Relaxed structures from a DFT study of Sc(CH3C(O)CHC(CH2)O)(acac) adsorbed on Al/Sc-terminated Al3Sc(111)

They can include metastable forms and reference structures, such as a clean host or a free molecule. Learned potentials proposed many of the starting structures, and made any amorphous part.

A slab (Al84C10H13O4Sc29), relaxed in rev-vdW-DF2 with the first 56 atoms held:
140
Lattice="15.3199 0 0 -7.66 13.2674 0 0 0 25" pbc="T T F"
Sc 0 0 6
Al 7.66 0 6
Al 2.736 0.948 6
Al 10.396 0.948 6
Sc 5.471 1.895 6
Al 13.131 1.895 6
Al 0.547 2.843 6
Al 8.207 2.843 6
Al 3.283 3.791 6
Sc 10.943 3.791 6
Al -1.641 4.738 6
Al 6.019 4.738 6
Sc 1.094 5.686 6
Al 8.754 5.686 6
Al -3.83 6.634 6
Al 3.83 6.634 6
Al -1.094 7.581 6
Sc 6.566 7.581 6
Al 1.641 8.529 6
Al 9.301 8.529 6
Sc -3.283 9.477 6
Al 4.377 9.477 6
Al -0.547 10.424 6
Al 7.113 10.424 6
Al -5.471 11.372 6
Sc 2.189 11.372 6
Al -2.736 12.32 6
Al 4.924 12.32 6
Al 6.019 0.316 8.364
Al 13.678 0.316 8.364
Al 1.094 1.264 8.364
Sc 8.754 1.264 8.364
Al 3.83 2.211 8.364
Al 11.49 2.211 8.364
Sc -1.094 3.159 8.364
Al 6.566 3.159 8.364
Al 1.641 4.107 8.364
Al 9.301 4.107 8.364
Sc 4.377 5.054 8.364
Al 12.037 5.054 8.364
Al -0.547 6.002 8.364
Al 7.113 6.002 8.364
Al 2.189 6.95 8.364
Sc 9.848 6.95 8.364
Al -2.736 7.897 8.364
Al 4.924 7.897 8.364
Sc 0 8.845 8.364
Al 7.66 8.845 8.364
Al -4.924 9.793 8.364
Al 2.736 9.793 8.364
Al -2.189 10.74 8.364
Sc 5.471 10.74 8.364
Al 0.547 11.688 8.364
Al 8.207 11.688 8.364
Sc -4.377 12.636 8.364
Al 3.283 12.636 8.364
Sc 2.237 2.524 10.638
Al 12.548 3.48 10.679
Al 0.043 4.441 10.735
Sc 7.644 4.424 10.71
Sc 3.29 8.239 10.737
Sc 8.772 10.093 10.702
Sc -1.087 12.005 10.735
Al 4.367 0.6 10.782
Sc 12.053 0.61 10.782
Al -0.557 1.618 10.813
Al 7.154 1.574 10.785
Al 9.826 2.519 10.784
Al 4.919 3.517 10.779
Al 2.752 5.391 10.838
Al 10.359 5.413 10.777
Sc -2.21 6.322 10.779
Al 5.43 6.301 10.779
Al 0.556 7.269 10.832
Al 8.223 7.257 10.771
Al -4.399 8.217 10.75
Al -1.609 9.162 10.775
Al 6.021 9.188 10.767
Al 1.06 10.073 10.784
Al 3.854 11.046 10.756
Al -3.84 11.106 10.771
Al 6.569 11.983 10.845
Al -6.027 12.948 10.811
Al 1.638 12.981 10.773
Al 0.732 2.853 12.934
Al -1.609 4.587 12.911
Sc -3.291 9.508 13.044
Sc 5.479 1.902 13.068
Al 12.982 1.998 13.104
Sc 10.907 3.885 13.111
Sc 6.54 7.576 13.065
Al 7.143 10.356 13.144
Sc 2.186 11.379 13.051
Al 2.772 0.932 13.193
Al 10.326 0.996 13.206
Al 3.333 3.792 13.229
Al 8.693 5.726 13.181
Al -1.121 7.683 13.207
Al -5.452 11.404 13.207
Al 7.674 0.029 13.274
Sc 15.226 0.053 13.324
Al 8.201 2.859 13.28
Al 5.989 4.752 13.251
Al 3.816 6.625 13.273
Al 1.614 8.544 13.261
Al 9.315 8.51 13.261
Al 4.384 9.514 13.267
Al -0.542 10.431 13.29
Al 4.947 12.222 13.342
Al -2.756 12.337 13.278
Sc 1.037 5.628 13.421
Al -3.837 6.7 13.355
O 13.828 1.418 14.652
C 13.623 0.042 15.137
C 11.454 5.58 15.373
Sc -0.463 3.143 15.477
H 10.752 4.73 15.477
O 0.341 5.154 15.548
H 11.525 0.342 15.72
C 7.262 12.864 15.723
H 10.99 6.501 15.753
H 7.41 11.787 15.832
C -2.555 5.301 15.887
O -2.176 4.061 16.015
H 1.499 7.451 16.049
C 4.817 13.251 16.142
C -0.25 6.202 16.151
C -1.62 6.347 16.217
C 0.53 0.41 16.359
H 2.665 0.343 16.525
O 0.394 1.712 16.539
H -2.019 7.311 16.537
H 4.674 12.213 16.481
C 0.683 7.206 16.748
H -5.785 12.021 16.747
C -5.875 13.097 16.945
H 12.728 0.604 17.022
H 0.162 8.128 17.036
H 1.149 6.766 17.647
H 1.792 0.007 18.031

A slab (Al84C10H13O4Sc29), relaxed in rev-vdW-DF2 with the first 56 atoms held:
140
Lattice="15.3199 0 0 -7.66 13.2674 0 0 0 25" pbc="T T F"
Sc 0 0 6
Al 7.66 0 6
Al 2.736 0.948 6
Al 10.396 0.948 6
Sc 5.471 1.895 6
Al 13.131 1.895 6
Al 0.547 2.843 6
Al 8.207 2.843 6
Al 3.283 3.791 6
Sc 10.943 3.791 6
Al -1.641 4.738 6
Al 6.019 4.738 6
Sc 1.094 5.686 6
Al 8.754 5.686 6
Al -3.83 6.634 6
Al 3.83 6.634 6
Al -1.094 7.581 6
Sc 6.566 7.581 6
Al 1.641 8.529 6
Al 9.301 8.529 6
Sc -3.283 9.477 6
Al 4.377 9.477 6
Al -0.547 10.424 6
Al 7.113 10.424 6
Al -5.471 11.372 6
Sc 2.189 11.372 6
Al -2.736 12.32 6
Al 4.924 12.32 6
Al 6.019 0.316 8.364
Al 13.678 0.316 8.364
Al 1.094 1.264 8.364
Sc 8.754 1.264 8.364
Al 3.83 2.211 8.364
Al 11.49 2.211 8.364
Sc -1.094 3.159 8.364
Al 6.566 3.159 8.364
Al 1.641 4.107 8.364
Al 9.301 4.107 8.364
Sc 4.377 5.054 8.364
Al 12.037 5.054 8.364
Al -0.547 6.002 8.364
Al 7.113 6.002 8.364
Al 2.189 6.95 8.364
Sc 9.848 6.95 8.364
Al -2.736 7.897 8.364
Al 4.924 7.897 8.364
Sc 0 8.845 8.364
Al 7.66 8.845 8.364
Al -4.924 9.793 8.364
Al 2.736 9.793 8.364
Al -2.189 10.74 8.364
Sc 5.471 10.74 8.364
Al 0.547 11.688 8.364
Al 8.207 11.688 8.364
Sc -4.377 12.636 8.364
Al 3.283 12.636 8.364
Sc 2.234 2.53 10.64
Al 12.594 3.493 10.717
Sc 7.665 4.419 10.724
Al 10.367 5.412 10.748
Sc -2.206 6.319 10.708
Sc 8.766 10.1 10.696
Sc -1.089 11.994 10.742
Al 4.364 0.593 10.783
Sc 12.06 0.624 10.8
Al -0.548 1.609 10.812
Al 7.157 1.567 10.784
Al 9.829 2.502 10.759
Al 4.932 3.515 10.775
Al 0.021 4.455 10.789
Al 2.743 5.382 10.813
Al 5.455 6.294 10.764
Al 0.545 7.262 10.849
Al 8.237 7.254 10.771
Al -4.404 8.196 10.774
Sc 3.284 8.227 10.766
Al -1.611 9.152 10.78
Al 6.019 9.188 10.767
Al 1.066 10.081 10.763
Al 3.855 11.045 10.757
Al -3.843 11.095 10.778
Al 6.563 11.987 10.85
Al -6.026 12.953 10.819
Al 1.639 12.974 10.766
Al 0.678 2.855 12.918
Sc 10.896 3.835 13.023
Sc 2.178 11.364 13.045
Sc 5.483 1.884 13.067
Al 13.029 2.04 13.146
Al -1.696 4.721 13.107
Al 3.922 6.577 13.145
Sc 6.573 7.566 13.061
Sc -3.302 9.494 13.063
Al 7.128 10.352 13.132
Al 2.759 0.945 13.216
Al 10.331 0.969 13.203
Al 3.365 3.775 13.16
Al -1.166 7.622 13.182
Al 1.579 8.574 13.242
Al -5.456 11.397 13.204
Al 7.671 0.012 13.276
Sc 15.213 0.051 13.338
Al 8.205 2.828 13.276
Al 6.029 4.728 13.269
Al 8.758 5.714 13.274
Al 11.449 6.665 13.254
Al 9.298 8.521 13.269
Al 4.39 9.508 13.284
Al -0.546 10.398 13.28
Al 4.923 12.226 13.349
Al -2.76 12.327 13.275
Sc 1.09 5.679 13.514
O 13.817 1.386 14.704
C 5.924 13.265 15.144
O 0.76 4.827 15.532
Sc -0.394 3.05 15.58
H 11.496 0.327 15.745
H 2.478 6.712 15.679
C 1.438 7.051 15.659
C 7.212 12.761 15.707
H 7.312 11.676 15.798
C 0.454 6.083 15.934
H 1.263 8.076 15.989
C 4.782 13.208 16.155
C 0.523 0.249 16.351
H 2.653 0.074 16.511
C -0.839 6.384 16.464
H 4.618 12.167 16.473
O 0.453 1.55 16.555
O -1.7 4.169 16.571
H 11.375 5.608 16.661
H -1.029 7.429 16.71
H -5.874 11.787 16.698
C -1.823 5.461 16.773
C -5.91 12.861 16.919
H 12.713 0.536 17.046
C -3.136 5.887 17.357
H -3.18 6.968 17.537
H -5.894 13.015 18.01
H 12 5.348 18.298

A slab (Al84C10H13O4Sc29), relaxed in rev-vdW-DF2 with the first 56 atoms held:
140
Lattice="15.3199 0 0 -7.66 13.2674 0 0 0 25" pbc="T T F"
Sc 0 0 6
Al 7.66 0 6
Al 2.736 0.948 6
Al 10.396 0.948 6
Sc 5.471 1.895 6
Al 13.131 1.895 6
Al 0.547 2.843 6
Al 8.207 2.843 6
Al 3.283 3.791 6
Sc 10.943 3.791 6
Al -1.641 4.738 6
Al 6.019 4.738 6
Sc 1.094 5.686 6
Al 8.754 5.686 6
Al -3.83 6.634 6
Al 3.83 6.634 6
Al -1.094 7.581 6
Sc 6.566 7.581 6
Al 1.641 8.529 6
Al 9.301 8.529 6
Sc -3.283 9.477 6
Al 4.377 9.477 6
Al -0.547 10.424 6
Al 7.113 10.424 6
Al -5.471 11.372 6
Sc 2.189 11.372 6
Al -2.736 12.32 6
Al 4.924 12.32 6
Al 6.019 0.316 8.364
Al 13.678 0.316 8.364
Al 1.094 1.264 8.364
Sc 8.754 1.264 8.364
Al 3.83 2.211 8.364
Al 11.49 2.211 8.364
Sc -1.094 3.159 8.364
Al 6.566 3.159 8.364
Al 1.641 4.107 8.364
Al 9.301 4.107 8.364
Sc 4.377 5.054 8.364
Al 12.037 5.054 8.364
Al -0.547 6.002 8.364
Al 7.113 6.002 8.364
Al 2.189 6.95 8.364
Sc 9.848 6.95 8.364
Al -2.736 7.897 8.364
Al 4.924 7.897 8.364
Sc 0 8.845 8.364
Al 7.66 8.845 8.364
Al -4.924 9.793 8.364
Al 2.736 9.793 8.364
Al -2.189 10.74 8.364
Sc 5.471 10.74 8.364
Al 0.547 11.688 8.364
Al 8.207 11.688 8.364
Sc -4.377 12.636 8.364
Al 3.283 12.636 8.364
Sc 12.03 0.637 10.732
Al -0.556 1.633 10.75
Sc 2.196 2.543 10.72
Sc 7.664 4.415 10.716
Sc -2.171 6.289 10.684
Sc 8.74 10.118 10.701
Al 6.55 12.049 10.709
Al 4.354 0.624 10.762
Al 7.144 1.571 10.784
Al 9.827 2.502 10.779
Al 4.916 3.527 10.78
Al 12.614 3.462 10.773
Al -0.005 4.4 10.764
Al 2.77 5.371 10.763
Al 10.38 5.424 10.789
Al 5.484 6.334 10.803
Al 0.536 7.297 10.776
Al 8.185 7.256 10.758
Al -4.317 8.217 10.772
Sc 3.282 8.228 10.756
Al 1.082 10.086 10.775
Al -3.836 11.057 10.821
Al 3.845 11.07 10.755
Sc -1.099 11.994 10.761
Al -5.98 12.969 10.755
Al 1.619 12.983 10.776
Al -1.638 9.151 10.859
Al 5.994 9.219 10.886
Al 9.424 8.35 12.901
Sc -0.004 0.077 13.024
Sc 5.473 1.923 13.063
Sc 10.942 3.78 13.064
Sc 1.096 5.675 13.057
Al 3.807 6.536 13.125
Al 7.117 10.624 13.137
Sc 2.178 11.382 13.057
Al -5.503 11.494 13.118
Al -2.822 12.439 13.141
Al -1.63 4.709 13.245
Al 6.001 4.739 13.215
Al 8.785 5.661 13.229
Al 11.517 6.568 13.21
Al -1.063 7.524 13.176
Al 4.926 12.313 13.192
Al 7.666 0.02 13.297
Al 2.734 0.984 13.254
Al 10.379 0.955 13.282
Al 13.129 1.924 13.265
Al 8.213 2.828 13.279
Al 0.532 2.87 13.273
Al 3.297 3.809 13.277
Sc 6.578 7.68 13.309
Al 1.618 8.559 13.29
Al -0.514 10.41 13.263
Al 4.339 9.498 13.357
Sc -3.306 9.49 13.485
O 7.119 9.529 14.659
C 5.806 9.047 15.148
O -4.099 9.478 15.521
C -1.872 10.183 15.529
H -1.562 9.138 15.642
Sc 9.099 9.457 15.566
C 6.024 7.676 15.699
H 5.138 7.044 15.799
H 5.088 11.022 15.785
C -3.227 10.446 15.873
H -1.134 10.917 15.865
C 5.227 10.006 16.182
C 7.175 7.216 16.324
H 8.108 5.293 16.485
O 8.267 7.933 16.509
H 4.25 9.632 16.526
C -3.68 11.66 16.46
O -5.999 11.143 16.587
H 6.329 5.25 16.678
H -2.915 12.398 16.702
H 1.616 0.538 16.791
C -4.99 11.953 16.805
C 7.237 5.828 16.895
H 5.904 10.055 17.054
C -5.351 13.257 17.451
H 3.187 0.616 17.643
H 7.382 5.895 17.985
H -5.886 13.072 18.395
